Relaxed surfaces of LaTa2O6 (C2/m)

Miller indices refer to the conventional cell with roughly a = 9.7 Å, b = 4.1 Å, c = 7.3 Å, beta = 115.4°. A slab's termination, or an adsorbate's site, needn't be the most stable one. Unless it was free, the lattice is the bulk crystal's, which may come from another functional.

A (10-1) slab (3 La, 18 O and 6 Ta atoms), relaxed in RPBE with the first 9 atoms held:
27
Lattice="4.1021 0 0 0 9.391 0 0 0 24.8833" pbc="T T F"
O 2.051 5.232 11.289
O 0 3.126 11.735
Ta 2.051 3.201 11.826
O 2.051 7.958 12.344
La 0 0 12.442
O 2.051 1.433 12.539
Ta 2.051 6.19 13.057
O 0 6.265 13.149
O 2.051 4.159 13.595
O 0 1.746 7.882
O 2.051 8.996 8.147
Ta 0 9.288 8.451
O 0 4.603 8.882
O 0 7.338 8.898
La 2.051 6.097 9.117
Ta 0 2.846 9.562
O 2.051 2.827 9.672
O 0 0.606 10.165
O 0 8.785 14.718
O 2.051 6.564 15.211
Ta 0 6.545 15.321
La 2.051 3.294 15.766
O 0 2.053 15.985
O 0 4.788 16.001
Ta 0 0.103 16.432
O 2.051 0.395 16.737
O 0 7.645 17.001

A (10-1) slab with N added as an adsorbate (6 La, 1 N, 36 O and 12 Ta atoms), relaxed in RPBE with the first 36 atoms held:
55
Lattice="8.2041 0 0 0 9.391 0 0 0 24.8833" pbc="T T F"
O 0 1.746 6.632
O 4.102 1.746 6.632
O 2.051 8.996 6.897
O 6.153 8.996 6.897
Ta 0 9.288 7.201
Ta 4.102 9.288 7.201
O 0 4.603 7.632
O 4.102 4.603 7.632
O 0 7.338 7.648
O 4.102 7.338 7.648
La 2.051 6.097 7.867
La 6.153 6.097 7.867
Ta 0 2.846 8.312
Ta 4.102 2.846 8.312
O 2.051 2.827 8.422
O 6.153 2.827 8.422
O 0 0.606 8.915
O 4.102 0.606 8.915
O 2.051 5.232 10.039
O 6.153 5.232 10.039
O 0 3.126 10.485
O 4.102 3.126 10.485
Ta 2.051 3.201 10.576
Ta 6.153 3.201 10.576
O 2.051 7.958 11.094
O 6.153 7.958 11.094
La 0 0 11.192
La 4.102 0 11.192
O 2.051 1.433 11.289
O 6.153 1.433 11.289
Ta 2.051 6.19 11.807
Ta 6.153 6.19 11.807
O 0 6.265 11.899
O 4.102 6.265 11.899
O 2.051 4.159 12.345
O 6.153 4.159 12.345
O 4.257 8.738 13.436
O 0.019 8.763 13.414
O 2.021 6.668 13.898
O 6.155 6.518 14.015
O 4.19 1.992 14.102
Ta 8.184 6.547 14.119
Ta 4.074 6.645 14.071
La 2.076 3.149 14.604
La 6.08 3.466 14.647
O 8.073 2.053 14.746
O 4.01 4.876 14.675
O 0.07 4.822 14.797
Ta 0.112 0.128 15.112
Ta 4.345 0.165 15.196
O 1.968 0.47 15.343
O 6.209 0.252 15.51
N 4.144 2.201 15.63
O 0.022 7.656 15.739
O 4.033 7.736 15.761

A (10-1) slab with N added as an adsorbate (6 La, 1 N, 36 O and 12 Ta atoms), relaxed in RPBE with the first 36 atoms held:
55
Lattice="8.2041 0 0 0 9.391 0 0 0 24.8833" pbc="T T F"
O 0 1.746 6.632
O 4.102 1.746 6.632
O 2.051 8.996 6.897
O 6.153 8.996 6.897
Ta 0 9.288 7.201
Ta 4.102 9.288 7.201
O 0 4.603 7.632
O 4.102 4.603 7.632
O 0 7.338 7.648
O 4.102 7.338 7.648
La 2.051 6.097 7.867
La 6.153 6.097 7.867
Ta 0 2.846 8.312
Ta 4.102 2.846 8.312
O 2.051 2.827 8.422
O 6.153 2.827 8.422
O 0 0.606 8.915
O 4.102 0.606 8.915
O 2.051 5.232 10.039
O 6.153 5.232 10.039
O 0 3.126 10.485
O 4.102 3.126 10.485
Ta 2.051 3.201 10.576
Ta 6.153 3.201 10.576
O 2.051 7.958 11.094
O 6.153 7.958 11.094
La 0 0 11.192
La 4.102 0 11.192
O 2.051 1.433 11.289
O 6.153 1.433 11.289
Ta 2.051 6.19 11.807
Ta 6.153 6.19 11.807
O 0 6.265 11.899
O 4.102 6.265 11.899
O 2.051 4.159 12.345
O 6.153 4.159 12.345
O 8.194 8.67 13.491
O 4.449 8.887 13.451
O 1.993 6.663 13.901
O 6.246 6.454 13.977
Ta 4.081 6.613 14.044
O 7.943 2.018 14.173
Ta 0.036 6.703 14.322
La 1.973 3.104 14.621
La 6.181 3.613 14.564
O 4.026 4.88 14.677
O 2.142 0.567 14.94
O 0.096 4.87 14.941
O 4.266 2.139 14.988
Ta 4.373 0.188 15.167
Ta 8.163 0.344 15.173
O 6.245 0.395 15.711
O 4.028 7.768 15.723
O 0.03 7.731 15.859
N 1.451 1.171 16.189

A (10-1) slab (6 La, 36 O and 12 Ta atoms), relaxed in RPBE with the first 36 atoms held:
54
Lattice="8.2041 0 0 0 9.391 0 0 0 24.8833" pbc="T T F"
O 0 1.746 6.632
O 4.102 1.746 6.632
O 2.051 8.996 6.897
O 6.153 8.996 6.897
Ta 0 9.288 7.201
Ta 4.102 9.288 7.201
O 0 4.603 7.632
O 4.102 4.603 7.632
O 0 7.338 7.648
O 4.102 7.338 7.648
La 2.051 6.097 7.867
La 6.153 6.097 7.867
Ta 0 2.846 8.312
Ta 4.102 2.846 8.312
O 2.051 2.827 8.422
O 6.153 2.827 8.422
O 0 0.606 8.915
O 4.102 0.606 8.915
O 2.051 5.232 10.039
O 6.153 5.232 10.039
O 0 3.126 10.485
O 4.102 3.126 10.485
Ta 2.051 3.201 10.576
Ta 6.153 3.201 10.576
O 2.051 7.958 11.094
O 6.153 7.958 11.094
La 0 0 11.192
La 4.102 0 11.192
O 2.051 1.433 11.289
O 6.153 1.433 11.289
Ta 2.051 6.19 11.807
Ta 6.153 6.19 11.807
O 0 6.265 11.899
O 4.102 6.265 11.899
O 2.051 4.159 12.345
O 6.153 4.159 12.345
O 4.131 8.762 13.44
O 0.233 8.817 13.471
O 6.127 6.648 13.935
O 2.027 6.438 14.016
Ta 4.095 6.553 14.069
Ta 8.148 6.567 14.065
La 6.089 3.156 14.493
O 3.918 2.032 14.623
La 2.019 3.544 14.552
O 8.074 4.8 14.719
O 4.173 4.785 14.759
O 0.042 2.038 14.86
Ta 4.194 0.12 15.149
Ta 0.269 0.112 15.204
O 6.03 0.552 15.465
O 2.093 0.292 15.661
O 4.103 7.66 15.731
O 8.095 7.686 15.748

A (10-1) slab with C added as an adsorbate (1 C, 6 La, 36 O and 12 Ta atoms), relaxed in RPBE with the first 36 atoms held:
55
Lattice="8.2041 0 0 0 9.391 0 0 0 24.8833" pbc="T T F"
O 0 1.746 6.632
O 4.102 1.746 6.632
O 2.051 8.996 6.897
O 6.153 8.996 6.897
Ta 0 9.288 7.201
Ta 4.102 9.288 7.201
O 0 4.603 7.632
O 4.102 4.603 7.632
O 0 7.338 7.648
O 4.102 7.338 7.648
La 2.051 6.097 7.867
La 6.153 6.097 7.867
Ta 0 2.846 8.312
Ta 4.102 2.846 8.312
O 2.051 2.827 8.422
O 6.153 2.827 8.422
O 0 0.606 8.915
O 4.102 0.606 8.915
O 2.051 5.232 10.039
O 6.153 5.232 10.039
O 0 3.126 10.485
O 4.102 3.126 10.485
Ta 2.051 3.201 10.576
Ta 6.153 3.201 10.576
O 2.051 7.958 11.094
O 6.153 7.958 11.094
La 0 0 11.192
La 4.102 0 11.192
O 2.051 1.433 11.289
O 6.153 1.433 11.289
Ta 2.051 6.19 11.807
Ta 6.153 6.19 11.807
O 0 6.265 11.899
O 4.102 6.265 11.899
O 2.051 4.159 12.345
O 6.153 4.159 12.345
O 4.084 8.723 13.456
O 8.034 8.787 13.457
O 6.065 6.52 13.906
O 2.157 6.674 13.863
Ta 0.085 6.767 14.104
O 8.095 2.017 14.155
Ta 4.103 6.606 14.391
O 4.285 2.078 14.467
O 0.094 4.98 14.644
La 1.983 3.164 14.685
La 6.289 3.556 14.718
Ta 4.067 0.281 15.073
O 4.024 4.892 15.085
Ta 7.884 0.279 15.269
O 2.274 0.564 15.484
O 6.02 0.255 15.658
C 8.145 2.26 15.752
O 0.102 7.782 15.773
O 4.093 7.685 15.871

A (10-1) slab with C added as an adsorbate (1 C, 6 La, 36 O and 12 Ta atoms), relaxed in RPBE with the first 36 atoms held:
55
Lattice="8.2041 0 0 0 9.391 0 0 0 24.8833" pbc="T T F"
O 0 1.746 6.632
O 4.102 1.746 6.632
O 2.051 8.996 6.897
O 6.153 8.996 6.897
Ta 0 9.288 7.201
Ta 4.102 9.288 7.201
O 0 4.603 7.632
O 4.102 4.603 7.632
O 0 7.338 7.648
O 4.102 7.338 7.648
La 2.051 6.097 7.867
La 6.153 6.097 7.867
Ta 0 2.846 8.312
Ta 4.102 2.846 8.312
O 2.051 2.827 8.422
O 6.153 2.827 8.422
O 0 0.606 8.915
O 4.102 0.606 8.915
O 2.051 5.232 10.039
O 6.153 5.232 10.039
O 0 3.126 10.485
O 4.102 3.126 10.485
Ta 2.051 3.201 10.576
Ta 6.153 3.201 10.576
O 2.051 7.958 11.094
O 6.153 7.958 11.094
La 0 0 11.192
La 4.102 0 11.192
O 2.051 1.433 11.289
O 6.153 1.433 11.289
Ta 2.051 6.19 11.807
Ta 6.153 6.19 11.807
O 0 6.265 11.899
O 4.102 6.265 11.899
O 2.051 4.159 12.345
O 6.153 4.159 12.345
O 4.221 8.739 13.437
O 0.152 8.687 13.488
O 1.99 6.599 13.9
O 6.239 6.559 13.862
O 8.034 2.103 14.119
Ta 4.066 6.671 14.12
O 4.141 2.002 14.198
Ta 8.199 6.702 14.391
La 6.091 3.371 14.517
La 1.949 3.147 14.56
O 4.109 4.904 14.754
O 0.022 4.903 14.982
Ta 0.039 0.387 15.117
Ta 4.316 0.296 15.189
O 6.128 0.726 15.651
O 4.14 7.759 15.715
C 1.785 0.767 15.817
O 8.025 7.751 15.874
O 2.971 0.989 16.492

A (10-1) slab (6 La, 36 O and 12 Ta atoms), relaxed in RPBE with the first 36 atoms held:
54
Lattice="8.2041 0 0 0 9.391 0 0 0 24.8833" pbc="T T F"
O 0 1.746 6.632
O 4.102 1.746 6.632
O 2.051 8.996 6.897
O 6.153 8.996 6.897
Ta 0 9.288 7.201
Ta 4.102 9.288 7.201
O 0 4.603 7.632
O 4.102 4.603 7.632
O 0 7.338 7.648
O 4.102 7.338 7.648
La 2.051 6.097 7.867
La 6.153 6.097 7.867
Ta 0 2.846 8.312
Ta 4.102 2.846 8.312
O 2.051 2.827 8.422
O 6.153 2.827 8.422
O 0 0.606 8.915
O 4.102 0.606 8.915
O 2.051 5.232 10.039
O 6.153 5.232 10.039
O 0 3.126 10.485
O 4.102 3.126 10.485
Ta 2.051 3.201 10.576
Ta 6.153 3.201 10.576
O 2.051 7.958 11.094
O 6.153 7.958 11.094
La 0 0 11.192
La 4.102 0 11.192
O 2.051 1.433 11.289
O 6.153 1.433 11.289
Ta 2.051 6.19 11.807
Ta 6.153 6.19 11.807
O 0 6.265 11.899
O 4.102 6.265 11.899
O 2.051 4.159 12.345
O 6.153 4.159 12.345
O 8.145 8.733 13.415
O 3.99 8.704 13.486
O 4.371 2.091 13.947
O 6.004 6.451 13.894
O 2.09 6.641 13.909
Ta 8.181 6.715 14.087
Ta 4.044 6.761 14.392
O 8.117 1.978 14.572
La 2.153 3.182 14.577
La 6.192 3.592 14.571
O 0.046 4.909 14.708
O 3.992 4.927 15.003
Ta 7.473 0.232 15.096
Ta 4.325 0.496 15.053
O 7.849 7.781 15.697
O 2.79 1.222 15.82
O 4.203 7.851 15.86
O 5.935 0.971 16.109

A (10-1) slab with H added as an adsorbate (1 H, 6 La, 36 O and 12 Ta atoms), relaxed in RPBE with the first 36 atoms held:
55
Lattice="8.2041 0 0 0 9.391 0 0 0 24.8833" pbc="T T F"
O 0 1.746 6.632
O 4.102 1.746 6.632
O 2.051 8.996 6.897
O 6.153 8.996 6.897
Ta 0 9.288 7.201
Ta 4.102 9.288 7.201
O 0 4.603 7.632
O 4.102 4.603 7.632
O 0 7.338 7.648
O 4.102 7.338 7.648
La 2.051 6.097 7.867
La 6.153 6.097 7.867
Ta 0 2.846 8.312
Ta 4.102 2.846 8.312
O 2.051 2.827 8.422
O 6.153 2.827 8.422
O 0 0.606 8.915
O 4.102 0.606 8.915
O 2.051 5.232 10.039
O 6.153 5.232 10.039
O 0 3.126 10.485
O 4.102 3.126 10.485
Ta 2.051 3.201 10.576
Ta 6.153 3.201 10.576
O 2.051 7.958 11.094
O 6.153 7.958 11.094
La 0 0 11.192
La 4.102 0 11.192
O 2.051 1.433 11.289
O 6.153 1.433 11.289
Ta 2.051 6.19 11.807
Ta 6.153 6.19 11.807
O 0 6.265 11.899
O 4.102 6.265 11.899
O 2.051 4.159 12.345
O 6.153 4.159 12.345
O 4.236 8.669 13.381
O 0.027 8.744 13.507
O 2.099 6.445 13.905
O 3.837 1.953 14
O 6.181 6.599 14.035
Ta 4.187 6.59 14.126
Ta 8.186 6.611 14.088
La 6.063 3.118 14.489
La 2.021 3.47 14.508
O 0.065 1.915 14.594
O 8.153 4.798 14.67
O 4.183 4.783 14.783
Ta 4.064 0.267 15.039
Ta 0.473 0.141 15.301
O 5.585 1.024 15.723
O 0.255 7.633 15.74
O 4.078 7.743 15.673
O 2.248 0.603 15.81
H 7.741 0.497 16.764

A (10-1) slab with O added as an adsorbate (6 La, 37 O and 12 Ta atoms), relaxed in RPBE with the first 36 atoms held:
55
Lattice="8.2041 0 0 0 9.391 0 0 0 24.8833" pbc="T T F"
O 0 1.746 6.632
O 4.102 1.746 6.632
O 2.051 8.996 6.897
O 6.153 8.996 6.897
Ta 0 9.288 7.201
Ta 4.102 9.288 7.201
O 0 4.603 7.632
O 4.102 4.603 7.632
O 0 7.338 7.648
O 4.102 7.338 7.648
La 2.051 6.097 7.867
La 6.153 6.097 7.867
Ta 0 2.846 8.312
Ta 4.102 2.846 8.312
O 2.051 2.827 8.422
O 6.153 2.827 8.422
O 0 0.606 8.915
O 4.102 0.606 8.915
O 2.051 5.232 10.039
O 6.153 5.232 10.039
O 0 3.126 10.485
O 4.102 3.126 10.485
Ta 2.051 3.201 10.576
Ta 6.153 3.201 10.576
O 2.051 7.958 11.094
O 6.153 7.958 11.094
La 0 0 11.192
La 4.102 0 11.192
O 2.051 1.433 11.289
O 6.153 1.433 11.289
Ta 2.051 6.19 11.807
Ta 6.153 6.19 11.807
O 0 6.265 11.899
O 4.102 6.265 11.899
O 2.051 4.159 12.345
O 6.153 4.159 12.345
O 8.125 8.67 13.44
O 4.053 8.754 13.402
O 6.164 6.515 13.942
O 2.034 6.661 13.917
O 4.316 2.094 14.152
Ta 4.083 6.676 14.187
Ta 0.022 6.894 14.249
O 8.142 2.061 14.644
La 2.046 3.241 14.573
La 6.272 3.605 14.581
O 0.068 4.95 14.742
O 4.042 4.906 14.845
Ta 4.116 0.381 15.036
O 2.423 0.917 15.587
O 4.121 7.781 15.7
Ta 7.871 0.449 15.767
O 5.938 0.638 15.806
O 8.17 7.814 15.889
O 0.051 1.057 17.354

A (10-1) slab with CO added as an adsorbate (1 C, 6 La, 37 O and 12 Ta atoms), relaxed in RPBE with the first 36 atoms held:
56
Lattice="8.2041 0 0 0 9.391 0 0 0 24.8833" pbc="T T F"
O 0 1.746 6.632
O 4.102 1.746 6.632
O 2.051 8.996 6.897
O 6.153 8.996 6.897
Ta 0 9.288 7.201
Ta 4.102 9.288 7.201
O 0 4.603 7.632
O 4.102 4.603 7.632
O 0 7.338 7.648
O 4.102 7.338 7.648
La 2.051 6.097 7.867
La 6.153 6.097 7.867
Ta 0 2.846 8.312
Ta 4.102 2.846 8.312
O 2.051 2.827 8.422
O 6.153 2.827 8.422
O 0 0.606 8.915
O 4.102 0.606 8.915
O 2.051 5.232 10.039
O 6.153 5.232 10.039
O 0 3.126 10.485
O 4.102 3.126 10.485
Ta 2.051 3.201 10.576
Ta 6.153 3.201 10.576
O 2.051 7.958 11.094
O 6.153 7.958 11.094
La 0 0 11.192
La 4.102 0 11.192
O 2.051 1.433 11.289
O 6.153 1.433 11.289
Ta 2.051 6.19 11.807
Ta 6.153 6.19 11.807
O 0 6.265 11.899
O 4.102 6.265 11.899
O 2.051 4.159 12.345
O 6.153 4.159 12.345
O 4.102 8.829 13.419
O 0 8.66 13.532
O 1.975 6.593 13.902
O 6.229 6.593 13.902
O 0 2.012 14.043
Ta 4.102 6.579 14.078
Ta 0 6.743 14.374
O 4.102 2.114 14.546
La 1.947 3.255 14.533
La 6.257 3.255 14.533
O 4.102 4.869 14.737
O 0 4.869 14.894
Ta 4.102 0.22 15.105
Ta 0 0.372 15.267
O 2.074 0.578 15.416
O 6.131 0.578 15.416
O 4.102 7.755 15.696
O 0 7.709 15.931
C 0 1.242 17.24
O 0 1.605 18.357

A (10-1) slab with CO added as an adsorbate (1 C, 6 La, 37 O and 12 Ta atoms), relaxed in RPBE with the first 36 atoms held:
56
Lattice="8.2041 0 0 0 9.391 0 0 0 24.8833" pbc="T T F"
O 0 1.746 6.632
O 4.102 1.746 6.632
O 2.051 8.996 6.897
O 6.153 8.996 6.897
Ta 0 9.288 7.201
Ta 4.102 9.288 7.201
O 0 4.603 7.632
O 4.102 4.603 7.632
O 0 7.338 7.648
O 4.102 7.338 7.648
La 2.051 6.097 7.867
La 6.153 6.097 7.867
Ta 0 2.846 8.312
Ta 4.102 2.846 8.312
O 2.051 2.827 8.422
O 6.153 2.827 8.422
O 0 0.606 8.915
O 4.102 0.606 8.915
O 2.051 5.232 10.039
O 6.153 5.232 10.039
O 0 3.126 10.485
O 4.102 3.126 10.485
Ta 2.051 3.201 10.576
Ta 6.153 3.201 10.576
O 2.051 7.958 11.094
O 6.153 7.958 11.094
La 0 0 11.192
La 4.102 0 11.192
O 2.051 1.433 11.289
O 6.153 1.433 11.289
Ta 2.051 6.19 11.807
Ta 6.153 6.19 11.807
O 0 6.265 11.899
O 4.102 6.265 11.899
O 2.051 4.159 12.345
O 6.153 4.159 12.345
O 0.008 8.767 13.457
O 4.094 8.767 13.457
O 2.051 6.562 13.968
O 6.153 6.606 13.95
Ta 4.105 6.535 14.076
Ta 8.201 6.535 14.076
La 6.153 3.242 14.503
O 4.108 2.021 14.626
O 8.198 2.021 14.626
La 2.051 3.273 14.604
O 4.139 4.787 14.722
O 8.167 4.787 14.722
Ta 0.003 0.102 15.166
Ta 4.099 0.102 15.166
O 2.051 0.404 15.48
O 6.153 0.413 15.49
O 4.104 7.65 15.742
O 8.202 7.65 15.742
C 2.051 3.578 17.482
O 2.051 3.719 18.627

A (10-1) slab (6 La, 36 O and 12 Ta atoms), relaxed in RPBE with the first 36 atoms held:
54
Lattice="8.2041 0 0 0 9.391 0 0 0 24.8833" pbc="T T F"
O 0 1.746 6.632
O 4.102 1.746 6.632
O 2.051 8.996 6.897
O 6.153 8.996 6.897
Ta 0 9.288 7.201
Ta 4.102 9.288 7.201
O 0 4.603 7.632
O 4.102 4.603 7.632
O 0 7.338 7.648
O 4.102 7.338 7.648
La 2.051 6.097 7.867
La 6.153 6.097 7.867
Ta 0 2.846 8.312
Ta 4.102 2.846 8.312
O 2.051 2.827 8.422
O 6.153 2.827 8.422
O 0 0.606 8.915
O 4.102 0.606 8.915
O 2.051 5.232 10.039
O 6.153 5.232 10.039
O 0 3.126 10.485
O 4.102 3.126 10.485
Ta 2.051 3.201 10.576
Ta 6.153 3.201 10.576
O 2.051 7.958 11.094
O 6.153 7.958 11.094
La 0 0 11.192
La 4.102 0 11.192
O 2.051 1.433 11.289
O 6.153 1.433 11.289
Ta 2.051 6.19 11.807
Ta 6.153 6.19 11.807
O 0 6.265 11.899
O 4.102 6.265 11.899
O 2.051 4.159 12.345
O 6.153 4.159 12.345
O 0 8.789 13.466
O 4.102 8.794 13.467
O 2.051 6.567 13.964
O 6.153 6.567 13.964
Ta 0 6.545 14.068
Ta 4.102 6.546 14.067
La 2.051 3.293 14.509
La 6.153 3.293 14.509
O 0 2.053 14.724
O 4.102 2.058 14.742
O 0 4.789 14.744
O 4.102 4.79 14.739
Ta 0 0.103 15.18
Ta 4.102 0.104 15.184
O 2.05 0.401 15.492
O 6.154 0.401 15.492
O 0 7.652 15.751
O 4.102 7.652 15.752

A (10-1) slab with CO added as an adsorbate (1 C, 6 La, 37 O and 12 Ta atoms), relaxed in RPBE with the first 36 atoms held:
56
Lattice="8.2041 0 0 0 9.391 0 0 0 24.8833" pbc="T T F"
O 0 1.746 6.632
O 4.102 1.746 6.632
O 2.051 8.996 6.897
O 6.153 8.996 6.897
Ta 0 9.288 7.201
Ta 4.102 9.288 7.201
O 0 4.603 7.632
O 4.102 4.603 7.632
O 0 7.338 7.648
O 4.102 7.338 7.648
La 2.051 6.097 7.867
La 6.153 6.097 7.867
Ta 0 2.846 8.312
Ta 4.102 2.846 8.312
O 2.051 2.827 8.422
O 6.153 2.827 8.422
O 0 0.606 8.915
O 4.102 0.606 8.915
O 2.051 5.232 10.039
O 6.153 5.232 10.039
O 0 3.126 10.485
O 4.102 3.126 10.485
Ta 2.051 3.201 10.576
Ta 6.153 3.201 10.576
O 2.051 7.958 11.094
O 6.153 7.958 11.094
La 0 0 11.192
La 4.102 0 11.192
O 2.051 1.433 11.289
O 6.153 1.433 11.289
Ta 2.051 6.19 11.807
Ta 6.153 6.19 11.807
O 0 6.265 11.899
O 4.102 6.265 11.899
O 2.051 4.159 12.345
O 6.153 4.159 12.345
O 4.158 8.747 13.437
O 8.178 8.611 13.508
O 8.1 1.938 13.842
O 6.135 6.619 13.837
O 2.093 6.624 13.872
O 4.095 2.138 14.307
Ta 4.127 6.655 14.359
Ta 0.032 6.844 14.397
La 6.215 3.318 14.536
La 1.761 3.137 14.721
O 8.153 4.939 14.823
Ta 4.071 0.365 15.018
O 4.193 4.956 15.022
O 2.209 0.486 15.296
Ta 8.072 0.546 15.291
O 6.072 0.742 15.488
O 4.188 7.773 15.822
O 8.197 7.78 15.952
C 0.505 1.838 16.701
O 1.232 2.67 17.258

A (10-1) slab with CO added as an adsorbate (1 C, 6 La, 37 O and 12 Ta atoms), relaxed in RPBE with the first 36 atoms held:
56
Lattice="8.2041 0 0 0 9.391 0 0 0 24.8833" pbc="T T F"
O 0 1.746 6.632
O 4.102 1.746 6.632
O 2.051 8.996 6.897
O 6.153 8.996 6.897
Ta 0 9.288 7.201
Ta 4.102 9.288 7.201
O 0 4.603 7.632
O 4.102 4.603 7.632
O 0 7.338 7.648
O 4.102 7.338 7.648
La 2.051 6.097 7.867
La 6.153 6.097 7.867
Ta 0 2.846 8.312
Ta 4.102 2.846 8.312
O 2.051 2.827 8.422
O 6.153 2.827 8.422
O 0 0.606 8.915
O 4.102 0.606 8.915
O 2.051 5.232 10.039
O 6.153 5.232 10.039
O 0 3.126 10.485
O 4.102 3.126 10.485
Ta 2.051 3.201 10.576
Ta 6.153 3.201 10.576
O 2.051 7.958 11.094
O 6.153 7.958 11.094
La 0 0 11.192
La 4.102 0 11.192
O 2.051 1.433 11.289
O 6.153 1.433 11.289
Ta 2.051 6.19 11.807
Ta 6.153 6.19 11.807
O 0 6.265 11.899
O 4.102 6.265 11.899
O 2.051 4.159 12.345
O 6.153 4.159 12.345
O 0.025 8.677 13.404
O 4.037 8.646 13.548
O 4.069 1.922 13.819
O 2.032 6.617 13.835
O 6.177 6.629 13.818
O 8.18 2.083 14.076
Ta 0.024 6.659 14.368
Ta 4.165 6.877 14.396
La 2.195 3.21 14.589
La 5.888 3.252 14.628
O 4.091 4.96 14.776
Ta 8.07 0.414 14.951
O 8.192 4.929 14.996
Ta 4.089 0.594 15.408
O 6.215 0.655 15.424
C 1.81 0.685 15.767
O 8.128 7.755 15.816
O 4.332 7.789 15.953
O 4.302 2.221 16.287
O 2.551 0.178 16.724

A (10-1) slab with CO added as an adsorbate (1 C, 6 La, 37 O and 12 Ta atoms), relaxed in RPBE with the first 36 atoms held:
56
Lattice="8.2041 0 0 0 9.391 0 0 0 24.8833" pbc="T T F"
O 0 1.746 6.632
O 4.102 1.746 6.632
O 2.051 8.996 6.897
O 6.153 8.996 6.897
Ta 0 9.288 7.201
Ta 4.102 9.288 7.201
O 0 4.603 7.632
O 4.102 4.603 7.632
O 0 7.338 7.648
O 4.102 7.338 7.648
La 2.051 6.097 7.867
La 6.153 6.097 7.867
Ta 0 2.846 8.312
Ta 4.102 2.846 8.312
O 2.051 2.827 8.422
O 6.153 2.827 8.422
O 0 0.606 8.915
O 4.102 0.606 8.915
O 2.051 5.232 10.039
O 6.153 5.232 10.039
O 0 3.126 10.485
O 4.102 3.126 10.485
Ta 2.051 3.201 10.576
Ta 6.153 3.201 10.576
O 2.051 7.958 11.094
O 6.153 7.958 11.094
La 0 0 11.192
La 4.102 0 11.192
O 2.051 1.433 11.289
O 6.153 1.433 11.289
Ta 2.051 6.19 11.807
Ta 6.153 6.19 11.807
O 0 6.265 11.899
O 4.102 6.265 11.899
O 2.051 4.159 12.345
O 6.153 4.159 12.345
O 8.105 8.799 13.406
O 4.091 8.674 13.568
O 2.153 6.552 13.912
O 6.094 6.609 13.895
O 4.058 2.016 14.114
Ta 0.025 6.584 14.078
Ta 4.138 6.755 14.391
O 0.097 2.08 14.482
La 6.046 3.19 14.531
La 2.149 3.383 14.533
O 8.195 4.864 14.737
O 4.153 4.873 14.9
Ta 8.087 0.22 15.092
Ta 3.892 0.36 15.321
O 6.26 0.611 15.434
O 2.03 0.562 15.563
O 0.058 7.752 15.688
O 4.107 7.694 15.961
C 4.313 1.186 17.252
O 4.552 1.53 18.351
